Relaxed structures: Sr2CN2F2

In Sr2CN2F2, every F atom was replaced by H or Cl. Each began in the structure of Sr2CN2F2, and the atoms and the lattice relaxed within its symmetry.

Sr2CN2F2 (P-3m1), relaxed in PBEsol (ABINIT):
{"group": "P-3m1", "cell": {"a": 4.003, "c": 8.318}, "sites": [["C", "1a", 0, 0, 0], ["F", "2d", "1/3", "2/3", 0.5963], ["N", "2c", 0, 0, 0.1488], ["Sr", "2d", "1/3", "2/3", 0.297]]}

Sr2CN2F2 (P-3m1), relaxed in rSCAN (GPAW):
{"group": "P-3m1", "cell": {"a": 4.013, "c": 8.334}, "sites": [["C", "1a", 0, 0, 0], ["F", "2d", "1/3", "2/3", 0.5961], ["N", "2c", 0, 0, 0.1473], ["Sr", "2d", "1/3", "2/3", 0.2962]]}

Sr2CN2H2 (P-3m1), relaxed in PBEsol (ABINIT):
{"group": "P-3m1", "cell": {"a": 4.01, "c": 8.3}, "sites": [["C", "1a", 0, 0, 0], ["H", "2d", "1/3", "2/3", 0.5931], ["N", "2c", 0, 0, 0.1492], ["Sr", "2d", "1/3", "2/3", 0.2956]]}

Sr2CN2H2 (P-3m1), relaxed in r2SCAN (VASP):
{"group": "P-3m1", "cell": {"a": 4.05, "c": 8.37}, "sites": [["C", "1a", 0, 0, 0], ["H", "2d", "1/3", "2/3", 0.5942], ["N", "2c", 0, 0, 0.1474], ["Sr", "2d", "1/3", "2/3", 0.2948]]}

Sr2CN2H2 (P-3m1), relaxed in rSCAN (GPAW):
{"group": "P-3m1", "cell": {"a": 4.041, "c": 8.355}, "sites": [["C", "1a", 0, 0, 0], ["H", "2d", "1/3", "2/3", 0.5943], ["N", "2c", 0, 0, 0.1471], ["Sr", "2d", "1/3", "2/3", 0.2946]]}

Sr2CN2Cl2 (P-3m1), relaxed in PBEsol (ABINIT) (doubtful: two programs disagree under PBEsol):
{"group": "P-3m1", "cell": {"a": 4.128, "c": 11.074}, "sites": [["C", "1a", 0, 0, 0], ["Cl", "2d", "1/3", "2/3", 0.6428], ["N", "2c", 0, 0, 0.112], ["Sr", "2d", "1/3", "2/3", 0.2192]]}

Sr2CN2Cl2 (P-3m1), relaxed in r2SCAN (VASP) (doubtful: two programs disagree under PBEsol):
{"group": "P-3m1", "cell": {"a": 4.178, "c": 10.947}, "sites": [["C", "1a", 0, 0, 0], ["Cl", "2d", "1/3", "2/3", 0.6371], ["N", "2c", 0, 0, 0.1129], ["Sr", "2d", "1/3", "2/3", 0.2227]]}

Sr2CN2Cl2 (P-3m1), relaxed in rSCAN (GPAW):
{"group": "P-3m1", "cell": {"a": 4.17, "c": 10.964}, "sites": [["C", "1a", 0, 0, 0], ["Cl", "2d", "1/3", "2/3", 0.6384], ["N", "2c", 0, 0, 0.1123], ["Sr", "2d", "1/3", "2/3", 0.2217]]}
